Relaxed structures from a DFT study of interstitial H near the interface of amorphous Al2O3 on amorphous InGaZnO4

They can include metastable forms and reference structures, such as a clean host or a free molecule. Learned potentials proposed many of the starting structures, and made any amorphous part.

A periodic cell (Al52Ga20HIn20O158Zn20, charge +1), relaxed in HSE06:
271
Lattice="11 0 0 0 11 0 0 0 25.6374" pbc="T T T"
O 7.583 9.441 0.238
O 0.251 9.883 0.234
Ga 8.27 3.678 0.338
In 2.565 3.912 0.494
Zn 6.88 0.2 0.609
Zn 3.528 0.534 0.647
O 5.725 7.149 0.65
In 3.587 7.472 1.01
O 9.008 5.227 1.11
Ga 5.688 5.269 1.092
In 10.961 6.096 1.123
O 1.396 7.679 1.087
In 9.408 9.033 1.063
O 5.894 3.158 1.218
O 3.837 5.358 1.271
O 3.368 9.773 1.525
O 3.053 2.177 1.634
Zn 10.915 2.85 1.622
O 0.362 0.929 1.73
O 9.004 2.592 1.68
Zn 1.495 9.61 1.786
O 0.921 4.405 2.152
O 5.864 0.233 2.321
O 9.677 7.462 2.5
Ga 5.864 2.036 2.619
O 8.857 10.419 2.632
O 6.408 5.479 2.886
Zn 8.498 5.7 2.967
O 4.341 7.652 3.006
Ga 10.418 0.234 3.118
Ga 2.851 1.97 3.429
In 4.333 9.814 3.383
O 0.477 9.672 3.47
Zn 8.823 2.723 3.593
O 1.099 6.653 3.631
O 4.614 2.591 3.891
Ga 1.403 4.813 3.908
Ga 10.807 7.922 3.888
O 7.143 1.902 3.999
Zn 5.059 4.576 4.049
O 2.962 0.276 4.073
Zn 2.923 7.046 4.143
In 6.064 7.229 4.245
In 7.399 10.79 4.195
O 9.339 4.415 4.305
O 6.077 9.262 4.33
O 1.653 2.954 4.384
O 10.141 1.363 4.542
O 3.252 5.124 4.516
O 7.941 6.813 5.021
Zn 1.69 10.124 5.003
O 2.997 8.727 5.063
Ga 5.626 2.264 5.55
Zn 0.013 3.081 5.621
O 6.201 4.038 5.599
O 10.642 8.134 5.671
O 0.883 4.938 5.811
O 8.546 10.206 5.888
O 6.059 0.529 5.968
In 8.271 4.91 5.991
O 5.096 6.744 6.082
In 2.764 4.039 6.342
H 4.611 10.828 6.524
In 9.896 0.602 6.622
O 4.012 2.289 6.584
In 8.743 8.153 6.607
Zn 0.323 6.553 6.673
O 0.878 10.736 6.699
In 3.824 8.132 6.862
O 9.582 2.688 6.958
Zn 2.5 1.032 7.143
O 3.895 10.385 7.057
O 1.351 2.63 7.197
O 9.482 6.228 7.334
Zn 5.652 5.386 7.419
O 1.775 7.66 7.58
In 6.88 10.747 7.685
O 7.131 8.694 7.823
O 7.433 4.527 7.86
Ga 0.85 9.279 7.88
O 3.98 4.491 7.963
O 8.666 0.522 8.391
Ga 4.437 2.729 8.503
O 10.173 8.899 8.482
O 6.128 1.938 8.566
In 8.105 2.656 8.569
In 0.282 3.112 8.898
O 4.243 8.405 8.893
O 3.38 1.144 9.043
Zn 8.613 5.599 9.009
Ga 3.975 10.278 9.01
O 5.874 6.147 9.303
O 2.034 9.776 9.271
O 0.087 1.132 9.512
Zn 2.262 7.662 9.592
In 6.297 8.153 9.646
O 5.781 10.429 9.604
O 9.494 3.881 9.662
Zn 1.77 0.485 10.14
O 1.705 3.994 10.058
Ga 9.999 7.978 10.094
O 8.344 7.107 10.227
O 4.519 3.444 10.347
Ga 4.697 5.311 10.403
O 0.503 7.001 10.427
In 9.505 0.271 10.473
Zn 6.094 1.285 10.481
O 8.012 1.731 10.651
O 3.24 6.493 10.754
Ga 2.882 3.082 11.211
O 9.773 9.407 11.297
In 1.206 5.406 11.648
O 2.219 1.455 11.698
In 9.164 3.059 11.756
O 5.886 8.532 11.936
O 3.365 9.387 11.865
Zn 7.522 6.376 11.969
Ga 4.227 7.55 12.002
O 5.437 5.968 12.055
O 5.283 1.22 12.206
O 10.97 3.731 12.291
O 10.132 1.055 12.513
O 2.86 4.315 12.535
O 8.104 4.654 12.456
Zn 4.944 10.364 12.455
Ga 0.935 1.276 12.992
Ga 9.796 8.95 13.102
O 8.279 7.822 13.217
Ga 2.264 9.119 13.341
O 0.526 8.291 13.449
Zn 4.377 4.925 13.471
O 3.254 7.373 13.523
Ga 5.973 2.035 13.668
O 7.836 2.214 13.745
O 0.582 5.649 13.667
Ga 6.669 8.479 13.786
O 1.5 10.768 13.89
O 5.891 3.831 14.008
Al 0.06 4.032 14.099
Al 7.737 4.116 14.092
O 6.215 10.222 14.084
O 0.891 2.474 14.329
O 9.497 10.002 14.57
Al 0.624 7.007 14.69
In 9.296 1.103 14.795
O 9.418 3.851 14.853
O 7.443 5.624 15.063
O 3.082 9.255 15.107
O 5.721 7.644 15.23
Al 3.629 7.532 15.338
O 5.325 1.484 15.356
O 4.124 5.721 15.359
O 10.17 7.274 15.628
Al 1.917 10.463 15.643
Al 6.162 10.96 15.691
O 3.059 3.414 15.805
O 1.966 6.792 15.762
Al 5.817 5.738 15.861
O 0.665 4.275 16.036
Al 1.386 2.531 16.071
Al 2.445 5.062 16.083
Al 8.606 6.531 16.095
Al 9.806 9.021 16.05
O 7.811 0.337 16.217
O 2.231 1.018 16.299
O 8.162 8.305 16.35
O 10.495 1.891 16.445
Al 4.589 2.786 16.401
O 0.443 9.695 16.369
Al 9.792 3.587 16.671
O 5.734 4.133 16.781
O 5.506 9.779 16.807
Al 6.497 8.259 16.947
O 8.059 2.823 17.24
O 8.913 5.159 17.204
O 3.947 7.68 17.294
O 6.663 6.431 17.368
Al 7.269 4.332 17.633
O 2.706 10.182 17.689
Al 7.888 1.167 17.779
O 4.285 1.952 17.913
O 2.499 5.216 17.852
Al 4.163 9.328 17.852
O 1.516 2.594 18.045
Al 2.621 1.07 18.136
Al 0.966 9.599 18.081
Al 2.713 6.884 18.329
O 10.31 3.526 18.489
O 6.473 0.554 18.644
O 1.36 7.963 18.556
O 10.177 9.109 18.56
Al 10.876 1.804 18.66
Al 1.142 4.315 18.653
O 6.722 8.515 18.723
O 0.854 0.22 18.831
O 9.314 0.827 18.752
O 0.108 5.758 18.894
Al 9.444 5.065 19.211
Al 7.194 6.803 19.159
O 7.45 4.762 19.334
O 8.932 6.85 19.321
Al 10.686 7.452 19.275
Al 5.104 1.531 19.462
O 4.53 9.361 19.629
Al 9.466 10.314 19.652
Al 6.362 9.986 19.796
O 3.329 0.905 19.87
O 3.45 6.738 19.934
O 1.87 4.245 20.348
O 0.442 1.925 20.446
O 5.94 6.4 20.358
O 5.973 2.818 20.451
O 7.978 10.187 20.502
Al 0.956 0.204 20.718
Al 4.83 7.776 20.727
Al 6.141 4.635 20.801
O 2.056 9.768 20.85
O 5.55 0.371 20.873
O 9.755 4.715 20.935
Al 3.74 10.492 20.932
O 0.097 7.482 21
Al 2.943 5.48 21.058
O 10.427 10.376 21.081
O 6.179 8.802 21.447
Al 1.292 3.002 21.482
O 4.364 4.577 21.651
Al 6.585 1.673 21.81
Al 0.044 5.782 21.8
Al 1.653 8.173 21.767
O 3.602 8.227 21.996
O 1.808 6.278 22.146
Al 7.58 9.62 22.125
O 8.254 2.342 22.237
O 7.178 4.85 22.313
Al 8.868 4.198 22.39
O 0.98 0.474 22.527
O 2.68 2.457 22.51
O 0.407 3.962 22.632
O 3.849 10.929 22.747
Al 4.136 3.364 22.926
Al 10.591 10.235 22.865
O 6.978 0.103 22.996
O 9.04 9.063 22.978
O 5.603 2.395 23.128
O 9.777 5.928 23.079
Al 2.449 0.847 23.3
O 0.75 8.855 23.266
O 5.033 6.439 23.623
Al 4.151 7.905 23.616
Al 6.573 5.734 23.734
Al 9.272 7.45 23.749
Al 5.338 10.821 23.709
Al 8.692 1.714 23.849
O 9.974 0.51 24.171
O 9.289 3.526 24.207
O 7.585 7.135 24.2
O 5.37 9.117 24.242
Al 0.075 3.901 24.325
O 4.057 3.445 24.698
O 2.825 8.038 24.734
O 2.114 0.522 24.955
Al 5.711 2.629 25.028
Al 1.034 8.374 24.991
O 6.67 4.57 25.123
O 5.184 0.793 25.204
O 7.499 1.928 25.168
O 1.002 5.094 25.202
O 10.261 7.635 25.216
Al 6.56 8.194 25.192
O 0.521 2.541 25.346
Al 0.408 0.715 25.492

A periodic cell (Al52Ga20HIn20O158Zn20, charge -1), relaxed in HSE06:
271
Lattice="11 0 0 0 11 0 0 0 25.6374" pbc="T T T"
O 7.591 9.473 0.213
O 0.299 9.936 0.249
Ga 8.294 3.782 0.3
In 2.57 3.97 0.446
Zn 6.955 0.257 0.632
Zn 3.553 0.554 0.649
O 5.693 7.187 0.61
In 3.552 7.5 1.023
Ga 5.678 5.312 1.054
O 8.975 5.358 1.06
O 1.386 7.745 1.126
In 9.432 9.1 1.058
O 5.842 3.235 1.153
In 10.959 6.166 1.167
O 3.827 5.396 1.26
O 3.441 9.698 1.357
O 3.098 2.266 1.567
O 9.058 2.712 1.605
Zn 10.968 2.922 1.619
O 0.359 0.996 1.714
Zn 1.562 9.769 1.872
O 0.913 4.502 2.173
O 5.829 0.305 2.28
O 9.656 7.55 2.517
O 8.799 10.597 2.459
Ga 5.763 2.122 2.55
O 6.348 5.563 2.838
Zn 8.424 5.82 2.922
Ga 10.378 0.288 3.089
O 4.251 7.669 3.064
In 4.31 9.842 3.282
Ga 2.791 1.992 3.354
O 2.741 0.18 3.451
Zn 8.841 2.856 3.522
O 0.41 9.74 3.508
O 1.058 6.714 3.711
O 7.12 2.083 3.803
O 4.548 2.613 3.892
Ga 10.764 8.008 3.943
Zn 4.949 4.663 3.953
Ga 1.344 4.862 3.974
In 7.349 10.926 4.096
O 9.278 4.567 4.229
O 1.595 2.981 4.294
Zn 2.839 7.165 4.29
In 5.968 7.315 4.277
O 6.005 9.382 4.32
O 10.067 1.456 4.472
O 3.198 5.192 4.601
O 7.837 6.884 4.993
O 2.96 8.895 5.137
Zn 1.712 10.378 5.082
Ga 5.737 2.448 5.492
O 6.169 4.256 5.478
O 8.639 10.046 5.479
H 2.361 0.874 5.569
Zn 0.222 2.883 5.731
O 10.538 8.041 5.724
O 6.591 0.916 5.947
O 0.857 4.909 5.882
In 8.247 4.994 5.937
O 5.028 6.86 6.132
In 9.681 0.52 6.445
In 2.809 4.155 6.476
In 8.594 8.204 6.525
O 4.239 2.498 6.662
Zn 0.232 6.525 6.713
O 0.536 10.612 6.723
In 3.849 8.334 6.928
O 9.741 2.588 7.033
Zn 2.881 1.024 7.058
O 1.531 2.676 7.29
O 4.296 10.382 7.326
Zn 5.651 5.429 7.365
O 9.339 6.292 7.376
O 1.683 7.687 7.63
In 6.4 10.82 7.671
O 7.402 4.401 7.756
O 7.075 8.813 7.832
Ga 0.752 9.293 7.933
O 4.017 4.599 8.135
O 8.432 0.418 8.166
In 8.102 2.546 8.5
Ga 4.46 2.755 8.602
O 6.105 1.881 8.711
O 10.112 9.06 8.777
In 0.232 3.071 8.857
Zn 8.473 5.527 9.011
O 4.184 8.318 9.03
O 3.352 1.175 9.066
Ga 3.902 10.226 9.183
O 5.977 6.129 9.276
O 1.982 9.802 9.316
O 9.397 3.808 9.64
Zn 2.244 7.629 9.585
O 10.951 1.178 9.683
In 6.295 8.158 9.659
O 5.696 10.359 9.85
In 9.406 10.891 9.975
Zn 1.688 0.557 10.104
O 1.678 3.943 10.052
Ga 9.972 7.9 10.245
Ga 4.67 5.31 10.276
O 8.324 7.043 10.28
O 4.522 3.441 10.412
O 0.5 6.961 10.47
Zn 6.175 1.211 10.586
O 8.118 1.45 10.62
O 3.213 6.437 10.763
Ga 2.864 3.051 11.214
O 9.73 9.38 11.393
In 1.232 5.369 11.635
O 2.193 1.432 11.725
In 9.2 2.825 11.713
O 3.385 9.345 11.873
O 5.435 5.917 11.991
Zn 7.517 6.236 11.98
Ga 4.231 7.502 11.993
O 5.899 8.468 11.989
O 10.939 3.723 12.205
O 5.276 1.204 12.265
O 8.133 4.492 12.426
Zn 5.011 10.314 12.399
O 2.835 4.27 12.559
O 10.161 1.144 12.868
Ga 0.988 1.295 13.102
Ga 9.793 8.916 13.173
O 8.306 7.721 13.263
Zn 4.383 4.899 13.42
Ga 2.293 9.104 13.357
O 3.277 7.337 13.533
O 0.555 8.266 13.48
Ga 5.95 2.029 13.72
O 0.605 5.593 13.706
Ga 6.697 8.424 13.784
O 7.796 2.179 13.85
O 1.559 10.762 13.94
O 5.884 3.835 14.036
Al 0.017 3.982 13.954
Al 7.772 4.041 14.088
O 6.266 10.175 14.09
O 1.032 2.609 14.367
Al 0.662 6.97 14.706
O 9.502 9.917 14.661
In 9.318 1.045 14.828
O 9.486 3.85 14.868
O 7.48 5.558 15.065
O 3.121 9.22 15.127
O 5.75 7.593 15.236
Al 3.667 7.497 15.342
O 5.324 1.437 15.398
O 4.147 5.687 15.367
O 10.222 7.227 15.667
Al 1.967 10.435 15.678
Al 6.201 10.92 15.686
Al 5.843 5.665 15.842
O 2.001 6.762 15.783
O 3.088 3.398 15.879
Al 1.412 2.533 16.128
Al 2.502 5.049 16.136
Al 8.65 6.478 16.074
Al 9.845 8.961 16.135
O 7.833 0.298 16.249
O 2.25 1.002 16.329
Al 4.608 2.743 16.441
O 0.714 4.265 16.369
O 8.192 8.224 16.388
O 0.494 9.656 16.394
O 10.543 1.875 16.456
Al 9.853 3.575 16.692
O 5.759 4.08 16.796
O 5.545 9.743 16.804
Al 6.511 8.199 16.94
O 8.087 2.794 17.245
O 8.931 5.13 17.217
O 3.982 7.672 17.306
O 6.653 6.373 17.378
Al 7.296 4.304 17.634
O 2.743 10.165 17.71
Al 7.905 1.146 17.793
O 2.599 5.224 17.901
Al 4.208 9.316 17.858
O 4.302 1.916 17.951
O 1.545 2.543 18.113
Al 1.005 9.579 18.101
Al 2.641 1.046 18.17
Al 2.758 6.892 18.35
O 10.3 3.49 18.533
Al 1.132 4.322 18.515
O 10.182 9.082 18.531
O 1.384 7.946 18.579
O 6.492 0.526 18.659
Al 10.897 1.79 18.692
O 6.735 8.483 18.72
O 9.335 0.804 18.761
O 0.865 0.189 18.857
O 0.103 5.753 18.85
Al 9.462 5.043 19.217
Al 7.206 6.774 19.151
O 7.467 4.731 19.341
O 8.94 6.829 19.338
Al 10.695 7.427 19.27
Al 5.12 1.491 19.49
O 4.56 9.346 19.637
Al 9.492 10.291 19.651
Al 6.386 9.957 19.799
O 3.346 0.863 19.905
O 3.477 6.762 19.96
O 1.84 4.272 20.306
O 5.957 6.382 20.353
O 0.44 1.902 20.479
O 5.993 2.792 20.452
O 8.004 10.163 20.501
Al 0.972 0.19 20.737
Al 4.861 7.761 20.749
Al 6.152 4.616 20.784
O 2.053 9.746 20.848
O 5.58 0.342 20.89
O 9.774 4.717 20.947
Al 2.94 5.47 21.022
O 0.108 7.469 20.995
Al 3.749 10.436 20.965
O 10.442 10.358 21.087
Al 1.298 3.032 21.446
O 6.218 8.778 21.449
O 4.366 4.56 21.598
Al 6.605 1.657 21.815
Al 0.069 5.782 21.809
Al 1.658 8.172 21.778
O 3.631 8.297 21.994
O 1.843 6.294 22.136
Al 7.597 9.621 22.132
O 8.267 2.346 22.239
O 7.186 4.856 22.296
Al 8.867 4.205 22.384
O 0.999 0.449 22.542
O 2.683 2.464 22.473
O 0.456 4.001 22.629
O 3.859 10.948 22.758
Al 4.143 3.366 22.885
Al 10.605 10.238 22.878
O 6.992 0.105 22.999
O 9.058 9.082 22.988
O 5.61 2.402 23.107
O 9.799 5.952 23.088
Al 2.461 0.873 23.297
O 0.752 8.854 23.276
O 5.038 6.459 23.536
Al 4.149 7.919 23.617
Al 6.581 5.772 23.696
Al 5.349 10.841 23.723
Al 9.29 7.472 23.765
Al 8.711 1.744 23.861
O 9.988 0.538 24.175
O 9.306 3.562 24.178
O 7.585 7.173 24.176
O 5.366 9.133 24.229
Al 0.088 3.96 24.316
O 4.064 3.5 24.643
O 2.804 7.992 24.708
O 2.135 0.58 24.956
Al 5.712 2.66 25
Al 1.047 8.415 25.027
O 6.689 4.621 25.082
O 5.203 0.83 25.196
O 7.506 1.972 25.158
O 0.988 5.156 25.209
O 10.266 7.69 25.228
Al 6.564 8.232 25.184
O 0.547 2.594 25.32
Al 0.428 0.764 25.495

A periodic cell (Al52Ga20HIn20O158Zn20, charge -1), relaxed in HSE06:
271
Lattice="11 0 0 0 11 0 0 0 25.6374" pbc="T T T"
O 7.579 9.466 0.2
O 0.274 9.902 0.211
Ga 8.285 3.731 0.322
In 2.568 3.934 0.484
O 5.681 7.182 0.615
Zn 6.93 0.235 0.661
Zn 3.562 0.549 0.687
Ga 5.679 5.296 1.048
In 9.407 9.075 1.036
O 8.969 5.316 1.06
In 3.562 7.5 1.069
O 1.379 7.706 1.113
O 5.88 3.218 1.174
In 10.945 6.125 1.158
O 3.83 5.376 1.256
O 3.058 2.211 1.632
O 9.073 2.68 1.642
Zn 10.986 2.879 1.629
O 3.351 9.81 1.588
O 0.382 0.949 1.706
Zn 1.472 9.648 1.817
O 0.911 4.473 2.183
O 5.84 0.331 2.304
O 8.806 10.569 2.447
O 9.65 7.528 2.496
Ga 5.844 2.135 2.61
O 6.373 5.548 2.82
Zn 8.429 5.793 2.918
Ga 10.365 0.285 3.069
O 4.212 7.648 3.066
Ga 2.9 2.028 3.443
O 0.404 9.717 3.473
In 4.266 9.857 3.489
Zn 8.886 2.857 3.567
O 1.033 6.695 3.714
O 7.188 2.062 3.888
O 4.623 2.679 3.89
Ga 10.73 7.973 3.933
Zn 4.965 4.635 3.952
Ga 1.349 4.856 3.981
O 2.898 0.342 4.109
O 6.102 9.239 4.104
In 7.332 10.861 4.077
O 1.641 2.993 4.321
O 9.297 4.578 4.258
Zn 2.836 7.118 4.291
In 5.963 7.232 4.256
O 10.14 1.448 4.47
O 3.202 5.184 4.57
O 7.871 6.916 4.985
Zn 1.597 10.207 5.037
O 2.958 8.849 5.12
O 6.133 4.34 5.494
O 8.688 10.102 5.492
Ga 5.957 2.411 5.593
O 6.072 0.535 5.681
Zn 0.263 2.913 5.707
O 10.595 8.123 5.718
O 0.91 4.909 5.92
In 8.194 5.037 5.928
O 5.007 6.898 6.133
In 9.774 0.543 6.446
H 7.475 2.429 6.431
In 2.88 4.097 6.415
In 8.62 8.237 6.527
O 4.287 2.439 6.641
Zn 0.264 6.551 6.699
O 0.757 10.725 6.705
In 3.802 8.32 6.955
Zn 2.912 1.01 7.088
O 9.934 2.575 7.083
O 1.646 2.527 7.194
O 4.067 10.408 7.327
Zn 5.631 5.479 7.383
O 9.4 6.342 7.355
O 1.699 7.733 7.616
In 6.363 10.847 7.585
O 7.406 4.579 7.8
O 7.047 8.838 7.779
Ga 0.8 9.352 7.935
O 8.418 0.449 8.083
O 4.01 4.578 8.098
In 8.053 2.614 8.309
Ga 4.463 2.76 8.594
O 6.095 1.869 8.694
O 10.117 9.097 8.681
In 0.273 2.986 8.792
Zn 8.596 5.542 9.007
O 4.161 8.357 9.045
O 3.372 1.194 9.189
Ga 3.877 10.255 9.214
O 5.896 6.189 9.297
O 1.95 9.79 9.377
O 10.974 1.106 9.619
O 9.391 3.749 9.569
Zn 2.234 7.656 9.598
In 6.283 8.194 9.624
O 5.715 10.367 9.759
In 9.358 10.912 9.915
O 1.68 3.893 9.995
Zn 1.678 0.527 10.188
O 8.331 7.065 10.236
Ga 9.977 7.926 10.168
Ga 4.661 5.33 10.321
O 4.539 3.467 10.401
O 0.479 6.947 10.403
Zn 6.176 1.198 10.559
O 8.103 1.405 10.638
O 3.185 6.454 10.777
Ga 2.882 3.021 11.174
O 9.745 9.392 11.324
In 9.178 2.839 11.634
In 1.231 5.352 11.574
O 2.188 1.439 11.768
Zn 7.511 6.25 11.944
O 3.367 9.381 11.882
O 5.422 5.948 12.017
Ga 4.218 7.531 11.994
O 5.875 8.507 11.98
O 10.914 3.738 12.145
O 5.273 1.214 12.248
O 8.119 4.499 12.395
Zn 4.989 10.338 12.44
O 2.836 4.267 12.501
O 10.153 1.185 12.865
Ga 0.974 1.312 13.129
Ga 9.779 8.919 13.103
O 8.286 7.736 13.215
Zn 4.353 4.903 13.418
O 0.541 8.273 13.445
Ga 2.273 9.126 13.363
O 3.262 7.362 13.531
Ga 5.935 2.042 13.71
O 0.61 5.589 13.658
Ga 6.681 8.431 13.768
O 7.776 2.195 13.861
Al 10.983 3.99 13.89
O 5.865 3.847 14.018
O 1.524 10.769 13.964
Al 7.76 4.053 14.064
O 6.25 10.181 14.098
O 1.026 2.658 14.358
O 9.479 9.922 14.591
Al 0.656 6.962 14.657
In 9.295 1.054 14.806
O 9.481 3.886 14.848
O 7.465 5.567 15.048
O 3.092 9.226 15.136
O 5.743 7.603 15.231
Al 3.645 7.503 15.34
O 5.311 1.444 15.393
O 4.133 5.696 15.361
O 10.204 7.22 15.604
Al 1.938 10.436 15.702
Al 6.188 10.929 15.691
Al 5.831 5.674 15.833
O 1.976 6.758 15.761
O 3.072 3.405 15.882
Al 9.826 8.956 16.041
Al 1.388 2.543 16.125
Al 2.488 5.056 16.14
Al 8.645 6.471 16.055
O 7.829 0.289 16.245
O 2.224 1.011 16.331
O 10.525 1.885 16.418
Al 4.594 2.748 16.438
O 0.706 4.272 16.419
O 8.195 8.225 16.376
O 0.446 9.659 16.404
Al 9.843 3.579 16.68
O 5.748 4.086 16.786
O 5.531 9.747 16.808
Al 6.51 8.207 16.935
O 8.075 2.792 17.233
O 8.919 5.132 17.208
O 3.962 7.674 17.303
O 6.643 6.381 17.37
Al 7.286 4.302 17.625
O 2.713 10.162 17.7
Al 7.907 1.144 17.787
O 4.29 1.915 17.948
O 2.597 5.23 17.904
Al 4.186 9.319 17.853
O 1.526 2.539 18.126
Al 0.965 9.573 18.116
Al 2.623 1.047 18.171
Al 2.75 6.893 18.361
O 10.276 3.482 18.535
Al 1.116 4.327 18.493
O 1.375 7.941 18.581
O 10.189 9.079 18.604
O 6.49 0.529 18.657
Al 10.89 1.796 18.729
O 6.736 8.486 18.716
O 9.331 0.807 18.769
O 0.855 0.189 18.874
O 0.088 5.748 18.856
Al 7.196 6.772 19.146
Al 9.45 5.034 19.224
O 7.453 4.725 19.334
Al 10.683 7.422 19.286
O 8.927 6.818 19.353
Al 5.114 1.49 19.485
O 4.55 9.343 19.634
Al 9.486 10.299 19.675
Al 6.381 9.957 19.795
O 3.339 0.861 19.903
O 3.466 6.762 19.972
O 1.834 4.272 20.309
O 5.947 6.378 20.352
O 0.437 1.896 20.506
O 5.982 2.789 20.457
O 7.992 10.168 20.511
Al 0.969 0.182 20.755
Al 6.146 4.612 20.784
Al 4.853 7.758 20.755
O 5.573 0.34 20.887
O 2.052 9.739 20.854
O 9.77 4.698 20.952
Al 2.936 5.463 21.032
O 0.109 7.449 21.007
Al 3.747 10.439 20.962
O 10.431 10.369 21.114
Al 1.306 3.032 21.452
O 6.209 8.774 21.452
O 4.362 4.555 21.618
Al 6.596 1.653 21.818
Al 0.069 5.762 21.814
Al 1.66 8.155 21.775
O 3.624 8.282 22.009
Al 7.591 9.615 22.137
O 8.258 2.339 22.244
O 1.844 6.282 22.154
O 7.179 4.85 22.297
Al 8.862 4.198 22.392
O 2.683 2.454 22.486
O 1.008 0.426 22.564
O 0.462 3.994 22.637
O 3.865 10.941 22.759
Al 4.139 3.358 22.907
Al 10.604 10.223 22.893
O 6.99 0.1 23.004
O 9.051 9.065 22.995
O 5.607 2.39 23.121
O 9.787 5.93 23.087
Al 2.47 0.86 23.313
O 0.753 8.825 23.273
O 5.029 6.452 23.558
Al 4.146 7.917 23.632
Al 6.57 5.756 23.7
Al 5.35 10.837 23.73
Al 9.278 7.45 23.759
Al 8.707 1.728 23.861
O 9.987 0.526 24.179
O 9.312 3.538 24.187
O 7.577 7.155 24.183
O 5.365 9.13 24.235
Al 0.092 3.933 24.323
O 4.056 3.463 24.673
O 2.829 8.042 24.762
O 2.154 0.55 24.973
Al 5.715 2.644 25.019
Al 1.039 8.378 25.009
O 6.677 4.601 25.08
O 5.199 0.814 25.212
O 7.512 1.96 25.17
O 0.992 5.129 25.219
O 10.26 7.654 25.223
Al 6.556 8.217 25.185
O 0.562 2.569 25.327
Al 0.44 0.739 25.489
